Relaxed structures from a DFT study of these cases:
- tetrakis(dimethylamido)hafnium adsorbed on a full inhibitor layer of bis(dimethylamino)dimethylsilane (bound by SiMe2(NMe2)2 + H* → SiC4H12N* + C2H7N; 3.1 per nm²) on amorphous Ta2O5 with 4.7 OH per nm²
- the reaction O-[C4H12NSi]* + Hf(NMe2)4 → O-Hf(NMe2)3* + [C4H12NSi]NMe2 (Hf(NMe2)4 = tetrakis(dimethylamido)hafnium) at a full inhibitor layer of bis(dimethylamino)dimethylsilane (bound by SiMe2(NMe2)2 + H* → SiC4H12N* + C2H7N; 3.1 per nm²) on amorphous Ta2O5 with 4.7 OH per nm²
- the reaction O-H* + Hf(NMe2)4 → O-Hf(NMe2)3* + HNMe2 (Hf(NMe2)4 = tetrakis(dimethylamido)hafnium) at a full inhibitor layer of bis(dimethylamino)dimethylsilane (bound by SiMe2(NMe2)2 + H* → SiC4H12N* + C2H7N; 3.1 per nm²) on amorphous Ta2O5 with 4.7 OH per nm²
- tetrakis(dimethylamido)hafnium adsorbed on a full inhibitor layer of bis(dimethylamino)dimethylsilane (bound by SiMe2(NMe2)2 + H* → SiC4H12N* + C2H7N; 3.1 per nm²), less one molecule per cell, on amorphous Ta2O5 with 4.7 OH per nm²
- the reaction O-H* + Hf(NMe2)4 → O-Hf(NMe2)3* + HNMe2 (Hf(NMe2)4 = tetrakis(dimethylamido)hafnium) at a full inhibitor layer of bis(dimethylamino)dimethylsilane (bound by SiMe2(NMe2)2 + H* → SiC4H12N* + C2H7N; 3.1 per nm²), less one molecule per cell, on amorphous Ta2O5 with 4.7 OH per nm²
- the reaction Hf(NMe2)4 → HfC8H24N4(H2)* (in which the surface's O-H bond parts, with what it took from the surface in brackets; Hf(NMe2)4 = tetrakis(dimethylamido)hafnium) at a full inhibitor layer of bis(dimethylamino)dimethylsilane (bound by SiMe2(NMe2)2 + H* → SiC4H12N* + C2H7N; 3.1 per nm²), less one molecule per cell, on amorphous Ta2O5 with 4.7 OH per nm²
- the reaction O-[C4H12NSi]* + Hf(NMe2)4 → O-Hf(NMe2)3* + [C4H12NSi]NMe2 (Hf(NMe2)4 = tetrakis(dimethylamido)hafnium) at a full inhibitor layer of bis(dimethylamino)dimethylsilane (bound by SiMe2(NMe2)2 + H* → SiC4H12N* + C2H7N; 3.1 per nm²), less one molecule per cell, on amorphous Ta2O5 with 4.7 OH per nm²

They can include metastable forms and reference structures, such as a clean host or a free molecule. Learned potentials proposed many of the starting structures, and made any amorphous part.

A slab (C14H51HfN5O66Si2Ta24), relaxed in r2SCAN+rVV10 with the first 49 atoms held:
163
Lattice="11.1278 0 0 -0.443 11.4116 0 0 0 32.5" pbc="T T F"
H 3.724 9.519 6
H 2.882 7.387 6.176
O 2.842 9.295 6.318
O 2.924 6.495 6.567
H 0.595 9.244 6.573
H 1.854 0.684 7.546
O 0.745 9.534 7.479
H 6.773 5.905 7.679
O 9.882 7.999 7.74
O 7.698 6.181 7.752
O 4.599 10.291 7.785
O 2.536 0.328 8.125
O 4.84 5.154 8.054
Ta 2.679 9.712 8.248
Ta 3.183 6.081 8.387
O 7.596 0.341 8.471
O 9.711 10.951 8.577
H 5.228 4.593 8.747
O 1.61 5.16 8.701
O 10.525 2.332 8.774
O 10.202 5.142 8.752
Ta 9.133 6.652 8.841
O 3.209 7.957 8.753
Ta 5.841 0.005 9.033
O 1.934 2.64 8.963
Ta 10.502 9.309 9.037
O 4.866 1.625 9.154
Ta 9.224 1.087 9.33
Ta 0.371 3.85 9.551
O 7.918 2.576 9.663
O 1.227 9.525 9.707
Ta 3.028 1.444 9.814
O 8.508 8.423 9.819
O 3.427 10.754 9.916
O -0.254 7.551 10.129
O 3.652 5.793 10.381
O 8.093 5.995 10.474
O 5.946 4.169 10.618
O 5.814 10.594 10.649
Ta 7.89 4.029 10.814
O 9.86 3.814 10.904
O 9.649 0.663 11.041
O 5.704 8.032 10.97
O 10.435 9.963 11.014
O 1.763 1.004 11.234
O 3.557 2.826 11.165
O 1.224 3.877 11.188
Ta 7.494 7.897 11.373
O 2.809 8.551 11.393
Ta 0.813 8.47 11.532
Ta 4.336 4.615 11.55
Ta 4.381 9.512 11.616
Ta 0.231 0.017 12.206
O 1.27 6.744 12.365
O 7.762 9.405 12.432
O 3.8 11.211 12.521
O -0.056 2.036 12.555
O 7.997 3.515 12.592
Ta 1.938 2.728 12.718
O 1.014 10.011 12.696
O 10.299 8.089 12.788
O 5.377 5.541 12.869
Ta 10.027 3.591 13.012
O 2.934 4.611 12.968
O 9.957 5.44 12.956
O 7.708 6.832 12.998
O 4.782 8.955 13.351
O 3.547 2.321 13.719
O 9.722 11.113 13.677
O 1.623 0.885 13.763
O 0.784 3.935 13.81
Ta 1.729 5.89 13.936
Ta 3.483 0.39 14.082
Ta 9.647 6.974 14.095
Ta 8.226 10.139 14.158
O 6.706 11.223 14.162
Ta 6.475 5.97 14.338
O 2.955 7.155 14.452
O 9.429 3.211 14.78
O 8.623 8.437 14.933
O 0.158 6.547 14.953
O 2.857 10.085 14.97
O 8.3 5.661 15.153
Ta 4.076 8.636 15.212
O 6.188 4.319 15.265
O 5.577 7.192 15.302
O 4.792 0.795 15.489
H 0.119 10.296 15.477
H 3.247 4.248 15.605
O 2.467 4.798 15.76
Ta 7.914 3.695 15.85
Ta 6.488 0.153 15.999
O 7.301 1.967 15.982
O 5.421 9.746 16.006
O 8.178 10.81 16.126
H -0.314 8.878 16.433
C -0.172 9.96 16.474
H 10.805 1.63 16.563
H 2.548 5.283 16.673
O 3.392 8.107 16.937
H 0.692 10.146 17.122
Si 9.469 10.848 17.17
C 10.391 1.203 17.482
H 0.877 7.247 17.455
O 8.209 4.019 17.664
H 0.335 5.581 17.67
H 9.539 1.814 17.779
H 5.364 5.615 17.824
H 7.291 9.119 17.802
O 6.536 0.187 17.916
H 3.63 0.514 17.856
N 2.367 5.926 18.134
C 0.966 6.368 18.093
H 5.973 7.228 18.155
H 8.622 8.003 18.169
H 0.029 1.284 18.259
Si 3.541 7.244 18.294
H 2.59 1.842 18.387
H 7.842 3.448 18.422
C 5.227 6.492 18.463
C 8.089 8.906 18.512
N 8.971 10.062 18.645
C 3.185 0.986 18.733
H 1.825 3.989 18.724
H 3.533 4.383 18.968
C 2.518 4.78 19.026
H 0.591 6.611 19.097
H 2.492 0.266 19.193
H 10.692 8.94 19.231
H 5.445 6.207 19.494
H 7.634 8.673 19.482
Hf 6.179 0.981 19.635
H 2.151 8.824 19.591
C 10.063 9.782 19.565
N 4.212 1.39 19.675
C 3.125 8.349 19.734
H 10.708 10.658 19.678
H 3.874 9.145 19.804
N 7.366 2.706 19.91
H 9.147 1.575 20.031
H 9.388 3.319 20.121
H 2.296 5.032 20.074
H 5.747 4.025 20.167
H 7.33 4.805 20.22
C 8.72 2.501 20.426
C 6.777 3.9 20.508
H 9.676 9.522 20.556
H 3.131 2.893 20.717
H 3.111 7.82 20.69
H 8.052 10.968 20.814
C 3.669 1.954 20.896
N 6.001 11.151 21.229
H 2.968 1.26 21.382
H 8.733 2.446 21.523
H 4.468 2.168 21.618
H 6.774 3.849 21.608
H 7.347 9.569 21.619
C 7.323 10.667 21.57
H 4.005 10.953 21.862
H 5.018 9.54 22.173
C 5.009 10.64 22.151
H 7.658 11.045 22.548
H 5.195 10.984 23.18
